Relaxed point defects in Ca3Ga2N4 (C2/c)

Each is one defect in a periodic cell, named by the atoms that it adds and removes. Nearby atoms may have rearranged, and its site needn't be the most stable one. Unless it was free, the lattice is the bulk crystal's, which may come from another functional.

Ga in place of one N atom (Ca24Ga17N31, charge +6), loosely relaxed in r2SCAN:
72
Lattice="0.1139 -8.321 -5.5521 0.1139 8.321 -5.5521 10.6272 0 -0.0032" pbc="T T T"
Ca 10.627 0.751 -9.759
Ga 2.689 1.873 -9.467
Ga 2.376 -1.011 -8.887
Ga 7.546 3.226 -8.844
N 9.111 -0.653 -8.733
N 9.5 2.736 -8.689
N 3.626 3.393 -8.733
Ca 9.553 -3.053 -8.528
N 4.226 -1.485 -8.429
N 1.432 -2.665 -8.252
Ca 6.818 -1.197 -8.151
N 6.764 1.511 -8.181
N 1.911 0.814 -8.1
Ca 4.604 0.849 -8.06
N 7.152 -3.531 -7.972
Ga 3.306 -3.224 -7.842
Ga 8.627 1.037 -7.818
Ca 1.06 3.257 -7.721
Ca 5.51 -5.039 -7.224
Ca 10.731 -0.897 -6.958
Ca 5.451 3.417 -6.942
Ga 7.402 -3.129 -6.111
Ga 2.264 1.045 -6.079
Ga 7.617 5.143 -6.076
N 8.991 -7.639 -5.988
N 3.724 -3.527 -5.95
N 9.086 0.682 -5.983
N 3.707 4.843 -5.979
Ca 9.168 -5.248 -5.869
Ca 4.15 -1.204 -5.886
N 4.164 1.476 -5.758
N 9.345 -2.779 -5.687
N 9.497 5.615 -5.662
Ca 4.28 7.091 -5.722
N 6.625 -1.378 -5.574
Ca 9.425 3.038 -5.626
N 1.326 2.703 -5.4
N 6.662 6.864 -5.388
N 3.929 -6.882 -5.28
Ca 1.436 -3.039 -5.255
N 1.794 -0.659 -5.25
Ca 6.688 1.125 -5.341
Ca 1.285 5.359 -5.258
Ca 6.653 -7.247 -5.198
N 7.071 3.495 -5.202
N 1.75 7.708 -5.194
N 6.584 -4.792 -5.093
Ga 8.521 -0.991 -5.088
Ga 3.244 3.205 -5.097
Ga 8.558 7.291 -5.046
Ga 4.325 -4.973 -4.935
Ca 10.662 0.773 -4.228
Ca 5.408 4.988 -4.186
Ca 5.545 -2.824 -4.027
Ga 7.549 3.166 -3.363
Ga 2.203 -0.98 -3.347
Ca 4.177 1.079 -3.303
N 8.971 -0.655 -3.217
N 3.677 3.461 -3.231
Ca 9.38 -2.998 -3.143
N 9.439 2.714 -2.959
Ca 1.278 3.048 -2.86
N 4.06 -1.416 -2.828
N 1.265 -2.669 -2.731
N 6.602 1.477 -2.689
N 1.726 0.735 -2.483
N 7.039 -3.418 -2.39
Ga 3.116 -3.126 -2.252
Ca 6.7 -0.976 -2.289
Ga 8.529 1.03 -2.332
Ca 10.563 -0.869 -1.452
Ga 2.293 0.743 -0.75

Ga in place of one N atom (Ca24Ga17N31, charge -2), loosely relaxed in r2SCAN:
72
Lattice="0.1139 -8.321 -5.5521 0.1139 8.321 -5.5521 10.6272 0 -0.0032" pbc="T T T"
Ca 10.741 0.774 -9.685
Ga 2.36 -1.008 -8.848
Ga 7.647 3.169 -8.81
N 9.065 -0.678 -8.675
Ca 4.186 1.173 -8.705
N 3.962 3.536 -8.674
Ca 9.597 -3.031 -8.49
N 4.267 -1.44 -8.445
N 1.45 -2.677 -8.195
N 6.693 1.433 -8.222
N 9.469 2.696 -8.209
Ca 6.691 -1.113 -8.108
Ca 1.398 3.049 -8.089
N 7.185 -3.521 -7.928
N 1.848 0.666 -7.925
Ga 3.347 -3.175 -7.77
Ga 8.58 1.004 -7.729
Ca 10.748 -0.766 -6.95
Ca 5.474 -5.031 -6.912
Ca 5.466 3.276 -6.922
Ga 2.31 -7.344 -6.052
Ca 9.217 -5.282 -6.072
Ga 7.532 -3.094 -6.056
Ga 2.307 1.008 -6.065
Ga 7.618 5.124 -6.064
N 8.972 -7.695 -5.954
N 3.975 -3.392 -5.951
N 9.063 0.675 -5.882
N 3.78 4.807 -5.904
Ca 4.225 -1.078 -5.849
Ca 4.189 7.176 -5.772
N 4.298 -6.95 -5.716
N 9.437 -2.615 -5.727
Ca 9.519 3.022 -5.724
N 4.197 1.464 -5.63
N 9.498 5.596 -5.567
Ga 1.085 -5.451 -5.432
Ca 1.297 -2.895 -5.446
N 6.657 -1.393 -5.446
N 1.378 2.697 -5.395
N 6.659 6.817 -5.404
Ca 6.626 1.107 -5.261
Ca 1.359 5.275 -5.333
Ca 6.647 -7.222 -5.239
N 1.813 -0.654 -5.183
N 7.077 3.475 -5.175
N 1.849 7.557 -5.168
N 7.067 -4.793 -5.124
Ga 3.298 -5.009 -5.016
Ga 8.561 -0.977 -5.014
Ga 3.294 3.155 -4.999
Ga 8.547 7.289 -5.01
Ca 0.118 0.793 -4.151
Ca 5.407 5 -4.15
Ca 5.413 -3.264 -4.124
Ga 2.266 -1.025 -3.301
Ga 7.529 3.144 -3.331
Ca 9.538 -3.133 -3.149
N 9.045 -0.741 -3.147
N 3.731 3.487 -3.138
N 9.406 2.633 -3.004
Ca 4.137 1.094 -2.92
N 4.163 -1.46 -2.845
N 6.63 1.425 -2.713
Ca 1.298 3.012 -2.684
N 1.334 -2.685 -2.581
Ca 6.612 -1.149 -2.45
N 7.067 -3.471 -2.376
N 1.785 0.618 -2.435
Ga 8.509 0.922 -2.308
Ga 3.239 -3.176 -2.22
Ca 0.067 -0.815 -1.366

Ga in place of one N atom (Ca24Ga17N31, charge +3, atomic moments summing to 0.6 μB), relaxed in r2SCAN:
72
Lattice="0.1139 -8.321 -5.5521 0.1139 8.321 -5.5521 10.6272 0 -0.0032" pbc="T T T"
N 1.91 -0.651 -10.668
Ca 10.792 0.781 -9.767
Ga 2.404 -1.055 -8.844
Ga 7.653 3.157 -8.826
N 3.86 3.479 -8.752
N 9.117 -0.706 -8.719
Ca 4.392 1.112 -8.673
Ca 9.503 -3.052 -8.566
N 4.275 -1.499 -8.477
Ca 1.51 3.306 -8.512
N 9.661 2.631 -8.319
N 1.439 -2.743 -8.233
N 6.733 1.458 -8.228
Ca 6.691 -1.192 -8.147
N 7.134 -3.5 -7.925
Ga 8.538 0.908 -7.852
Ga 3.334 -3.221 -7.837
Ca 0.149 -1.078 -6.974
Ca 5.474 -4.999 -6.937
Ga 0.178 1.681 -6.903
Ca 5.441 3.313 -6.944
Ga 2.363 0.855 -6.184
Ga 2.308 -7.339 -6.068
Ga 7.618 -3.153 -6.066
Ga 7.537 5.179 -6.087
N 3.806 -3.502 -5.973
N 9.216 0.755 -5.994
N 9.099 -7.649 -5.945
Ca 9.528 -5.268 -5.863
N 3.709 4.805 -5.943
Ca 4.274 -1.168 -5.841
N 4.149 1.451 -5.758
Ca 4.228 7.186 -5.802
N 4.213 -6.881 -5.692
N 9.525 -2.696 -5.69
N 9.463 5.621 -5.657
N 6.751 -1.398 -5.48
N 6.662 6.874 -5.453
Ca 6.703 -7.2 -5.398
N 1.402 -5.631 -5.388
Ca 1.424 -3.037 -5.374
N 1.214 2.685 -5.449
Ca 9.346 3.232 -5.38
Ca 6.638 1.117 -5.303
Ca 1.332 5.275 -5.317
N 1.816 -0.707 -5.221
Ga 3.345 -5.17 -5.088
N 7.178 -4.837 -5.15
Ga 3.214 3.122 -5.086
N 7.033 3.494 -5.136
Ga 8.565 7.315 -5.055
Ga 8.636 -0.988 -5.034
Ca 5.432 -3.316 -4.166
Ca 5.361 4.961 -4.186
Ca 0.151 0.775 -4.117
Ga 2.275 -1.003 -3.325
N 9.046 -0.667 -3.177
Ga 7.463 3.146 -3.241
N 3.656 3.433 -3.207
Ca 9.446 -3.03 -2.975
Ca 4.146 1.108 -2.966
N 4.162 -1.465 -2.908
N 9.41 2.716 -2.914
N 1.348 -2.681 -2.726
N 6.621 1.43 -2.644
Ca 6.611 -1.113 -2.549
Ca 1.281 3.022 -2.523
N 7.063 -3.503 -2.4
N 1.75 0.648 -2.383
Ga 3.258 -3.145 -2.252
Ga 8.538 0.985 -2.271
Ca 0.055 -0.857 -1.392

Ga in place of one N atom (Ca24Ga17N31, charge +1, atomic moments summing to 0.6 μB), loosely relaxed in r2SCAN:
72
Lattice="0.1139 -8.321 -5.5521 0.1139 8.321 -5.5521 10.6272 0 -0.0032" pbc="T T T"
Ca 10.757 0.808 -9.685
Ga 2.365 -1.008 -8.859
Ga 7.653 3.181 -8.84
N 9.131 -0.648 -8.729
Ca 9.574 -3.027 -8.599
N 3.885 3.45 -8.631
Ca 4.267 1.067 -8.382
N 9.542 2.701 -8.377
N 1.41 -2.702 -8.316
N 4.241 -1.497 -8.341
N 6.73 1.454 -8.195
Ca 6.739 -1.132 -8.107
Ca 1.393 3.036 -7.979
N 7.172 -3.514 -7.925
N 1.828 0.664 -7.942
Ga 3.252 -3.227 -7.792
Ga 8.615 1.009 -7.778
Ca 5.474 -5.062 -6.969
Ca 10.746 -0.85 -6.97
Ca 5.51 3.338 -6.924
Ga 2.462 -7.413 -6.115
Ca 9.169 -5.196 -6.063
Ga 7.507 -3.087 -6.054
Ga 2.275 0.991 -6.066
Ga 7.605 5.169 -6.069
N 9.081 -7.611 -5.963
N 3.579 -3.625 -5.892
N 9.061 0.666 -5.927
N 3.786 4.826 -5.937
Ca 4.175 -1.158 -5.798
Ca 4.288 7.156 -5.794
N 4.357 -6.973 -5.673
N 9.422 -2.653 -5.675
N 4.187 1.432 -5.698
Ca 9.482 3.03 -5.744
N 9.508 5.633 -5.671
Ga 1.197 -5.422 -5.589
N 6.614 -1.417 -5.436
N 1.378 2.708 -5.429
Ca 1.367 5.327 -5.371
N 6.696 6.872 -5.416
Ca 6.654 1.117 -5.343
Ca 6.673 -7.22 -5.205
Ca 1.24 -2.831 -5.172
N 1.798 -0.643 -5.153
N 7.089 3.509 -5.183
N 1.859 7.639 -5.187
N 7.008 -4.794 -5.144
Ga 3.303 3.164 -5.064
Ga 8.59 7.334 -5.058
Ga 8.55 -0.988 -5.024
Ga 3.504 -5.315 -4.903
Ca 10.694 0.776 -4.184
Ca 5.398 -3.282 -4.121
Ca 5.39 4.999 -4.128
Ga 2.271 -0.981 -3.261
Ga 7.528 3.159 -3.348
N 9.023 -0.695 -3.157
N 3.713 3.466 -3.178
Ca 4.184 1.12 -3.076
Ca 9.451 -3.061 -2.997
N 9.423 2.679 -3.021
N 4.15 -1.468 -2.886
Ca 1.265 3.038 -2.891
N 6.63 1.455 -2.713
N 1.333 -2.684 -2.626
Ca 6.617 -1.107 -2.52
N 7.053 -3.465 -2.393
N 1.791 0.687 -2.424
Ga 8.518 0.976 -2.31
Ga 3.228 -3.174 -2.248
Ca 0.056 -0.79 -1.389

Ga in place of one N atom (Ca24Ga17N31, charge -1, atomic moments summing to 0.5 μB), loosely relaxed in r2SCAN:
72
Lattice="0.1139 -8.321 -5.5521 0.1139 8.321 -5.5521 10.6272 0 -0.0032" pbc="T T T"
Ca 10.718 0.762 -9.695
Ga 2.355 -1.004 -8.839
Ga 7.651 3.172 -8.821
N 9.076 -0.675 -8.685
N 3.956 3.523 -8.656
Ca 4.223 1.155 -8.64
Ca 9.585 -3.026 -8.518
N 4.26 -1.443 -8.432
N 9.501 2.688 -8.274
N 1.44 -2.691 -8.174
N 6.705 1.441 -8.217
Ca 6.7 -1.118 -8.107
Ca 1.397 3.061 -8.048
N 7.183 -3.52 -7.928
N 1.843 0.685 -7.947
Ga 3.348 -3.172 -7.782
Ga 8.585 1.005 -7.744
Ca 10.739 -0.769 -6.951
Ca 5.47 -5.03 -6.918
Ca 5.48 3.29 -6.918
Ga 2.328 -7.38 -6.075
Ca 9.184 -5.278 -6.058
Ga 7.532 -3.094 -6.058
Ga 2.305 1.01 -6.074
Ga 7.62 5.127 -6.066
N 8.97 -7.69 -5.955
N 3.919 -3.421 -5.943
N 9.06 0.681 -5.892
N 3.779 4.811 -5.902
Ca 4.228 -1.086 -5.828
Ca 4.201 7.169 -5.755
N 4.281 -6.938 -5.694
N 9.444 -2.625 -5.725
Ca 9.511 3.024 -5.732
N 4.195 1.461 -5.645
N 9.501 5.603 -5.585
Ga 1.101 -5.473 -5.414
Ca 1.326 -2.865 -5.421
N 6.655 -1.4 -5.449
N 1.376 2.702 -5.4
N 6.655 6.817 -5.407
Ca 6.63 1.109 -5.266
Ca 1.36 5.278 -5.326
Ca 6.638 -7.222 -5.238
N 1.813 -0.641 -5.185
N 7.089 3.476 -5.173
N 1.835 7.566 -5.164
N 7.051 -4.793 -5.129
Ga 3.343 -5.043 -4.975
Ga 8.56 -0.978 -5.023
Ga 3.294 3.155 -5.006
Ga 8.54 7.292 -5.019
Ca 0.109 0.793 -4.159
Ca 5.415 -3.264 -4.122
Ca 5.414 4.993 -4.149
Ga 2.268 -1.021 -3.299
Ga 7.534 3.144 -3.327
N 9.042 -0.73 -3.157
Ca 9.522 -3.112 -3.142
N 3.716 3.481 -3.137
N 9.421 2.648 -2.982
Ca 4.146 1.093 -2.945
N 4.162 -1.459 -2.847
N 6.63 1.433 -2.705
Ca 1.294 3.004 -2.702
N 1.333 -2.687 -2.596
Ca 6.615 -1.145 -2.457
N 7.076 -3.473 -2.379
N 1.783 0.626 -2.438
Ga 8.509 0.928 -2.306
Ga 3.239 -3.171 -2.219
Ca 0.053 -0.826 -1.373

Ga in place of one Ca atom (Ca23Ga17N32, charge +1), loosely relaxed in r2SCAN:
72
Lattice="0.1139 -8.321 -5.5521 0.1139 8.321 -5.5521 10.6272 0 -0.0032" pbc="T T T"
N 1.675 -0.602 -10.629
Ga 10.813 0.425 -9.718
Ga 7.612 3.179 -8.851
Ga 2.312 -1.04 -8.818
N 9.326 -0.601 -8.806
N 3.811 3.489 -8.715
Ca 4.243 1.132 -8.571
Ca 9.59 -3.083 -8.537
N 9.53 2.75 -8.472
N 4.211 -1.429 -8.436
Ca 1.326 2.973 -8.314
N 1.415 -2.732 -8.2
N 6.754 1.422 -8.245
N 1.683 0.651 -8.055
N 7.172 -3.452 -7.954
Ca 6.695 -1.108 -8.043
Ga 8.681 1.028 -7.856
Ga 3.32 -3.183 -7.803
Ca 5.479 -4.979 -6.939
Ca 10.749 -0.852 -6.907
Ca 5.415 3.336 -6.944
Ga 7.62 -3.179 -6.067
Ga 2.209 1.046 -6.122
Ga 7.57 5.137 -6.082
Ga 2.207 -7.295 -6.027
N 9.067 0.678 -5.97
N 3.763 -3.478 -5.94
N 3.72 4.868 -5.929
N 9.199 -7.669 -5.829
Ca 4.164 -1.087 -5.777
N 4.132 1.473 -5.754
Ca 9.509 3.044 -5.827
Ca 4.191 7.214 -5.836
N 9.472 5.594 -5.672
N 4.135 -6.899 -5.639
Ca 9.57 -5.35 -5.577
N 9.494 -2.681 -5.637
N 6.673 6.889 -5.453
N 1.367 -5.571 -5.412
N 6.667 -1.439 -5.45
N 1.333 2.722 -5.446
Ca 1.303 5.236 -5.362
Ca 6.647 -7.186 -5.311
Ca 1.352 -3.015 -5.323
Ca 6.66 1.139 -5.345
N 7.086 -4.832 -5.168
N 1.778 -0.632 -5.19
N 7.068 3.482 -5.164
Ga 8.567 7.284 -5.064
Ga 3.285 -5.141 -5.032
Ga 8.556 -0.972 -5.025
Ga 3.24 3.174 -5.039
Ca 5.391 -3.276 -4.168
Ca 10.7 0.872 -4.166
Ca 5.39 5.018 -4.166
Ga 2.216 -0.975 -3.305
Ga 7.539 3.176 -3.29
N 3.71 3.482 -3.166
N 8.998 -0.633 -3.141
Ca 9.43 -3.015 -3.017
Ca 4.114 1.137 -2.974
N 4.109 -1.438 -2.884
N 9.443 2.724 -2.881
N 1.284 -2.685 -2.683
Ca 6.613 -1.089 -2.552
N 6.641 1.473 -2.577
Ca 1.27 3.043 -2.511
N 7.017 -3.479 -2.393
N 1.705 0.676 -2.36
Ga 3.162 -3.18 -2.264
Ga 8.562 1.045 -2.212
Ca 10.649 -0.851 -1.424

Ga in place of one Ca atom (Ca23Ga17N32, charge -1), loosely relaxed in r2SCAN:
72
Lattice="0.1139 -8.321 -5.5521 0.1139 8.321 -5.5521 10.6272 0 -0.0032" pbc="T T T"
Ca 0.208 0.919 -9.698
Ga 2.322 -0.998 -8.875
Ga 7.585 3.142 -8.855
N 3.91 3.492 -8.753
N 9.121 -0.709 -8.706
Ca 9.56 -3.064 -8.605
Ca 4.214 1.139 -8.582
N 4.212 -1.442 -8.409
N 9.45 2.632 -8.439
N 1.403 -2.7 -8.275
N 6.683 1.404 -8.196
Ca 6.695 -1.138 -8.085
N 7.141 -3.497 -7.945
N 1.807 0.698 -7.904
Ga 1.297 2.863 -7.884
Ga 3.281 -3.162 -7.785
Ga 8.597 0.945 -7.804
Ca 5.432 -4.986 -6.911
Ca 0.146 -0.894 -6.928
Ca 5.418 3.321 -6.93
Ga 2.289 -7.311 -6.094
Ga 7.582 -3.179 -6.068
Ga 7.587 5.128 -6.071
Ga 2.274 0.992 -6.02
N 9.058 -7.65 -5.922
N 3.725 -3.478 -5.917
N 9.07 0.639 -5.926
N 3.704 4.805 -5.937
Ca 4.159 7.165 -5.893
Ca 9.5 -5.284 -5.808
Ca 4.176 -1.129 -5.799
Ca 9.535 2.992 -5.818
N 4.183 -6.868 -5.662
N 9.488 5.594 -5.677
N 9.491 -2.737 -5.634
N 4.173 1.462 -5.637
N 1.357 -5.61 -5.537
N 6.675 -1.462 -5.455
Ca 1.32 5.254 -5.383
N 6.669 6.847 -5.448
Ca 6.64 -7.217 -5.317
Ca 6.66 1.099 -5.333
N 7.073 -4.847 -5.177
N 1.795 -0.692 -5.174
N 1.346 2.634 -5.208
N 7.086 3.468 -5.168
N 1.777 7.669 -5.171
Ca 1.328 -3.075 -5.149
Ga 3.234 -5.158 -5.019
Ga 8.576 -1.029 -5.002
Ga 3.249 3.161 -4.98
Ga 8.582 7.32 -5.03
Ca 5.37 5.016 -4.156
Ca 5.369 -3.283 -4.137
Ca 10.707 0.794 -4.145
Ga 2.28 -0.946 -3.289
Ga 7.511 3.151 -3.296
N 9 -0.706 -3.132
N 3.726 3.507 -3.13
Ca 4.168 1.147 -3.008
Ca 9.525 -3.141 -2.927
N 4.151 -1.45 -2.879
N 9.409 2.689 -2.872
N 6.607 1.44 -2.654
N 1.302 -2.511 -2.645
Ca 1.276 3.024 -2.576
Ca 6.617 -1.145 -2.523
N 7.031 -3.507 -2.387
N 1.763 0.712 -2.405
Ga 3.061 -3.288 -2.27
Ga 8.505 0.978 -2.245
Ca 0.053 -0.809 -1.392
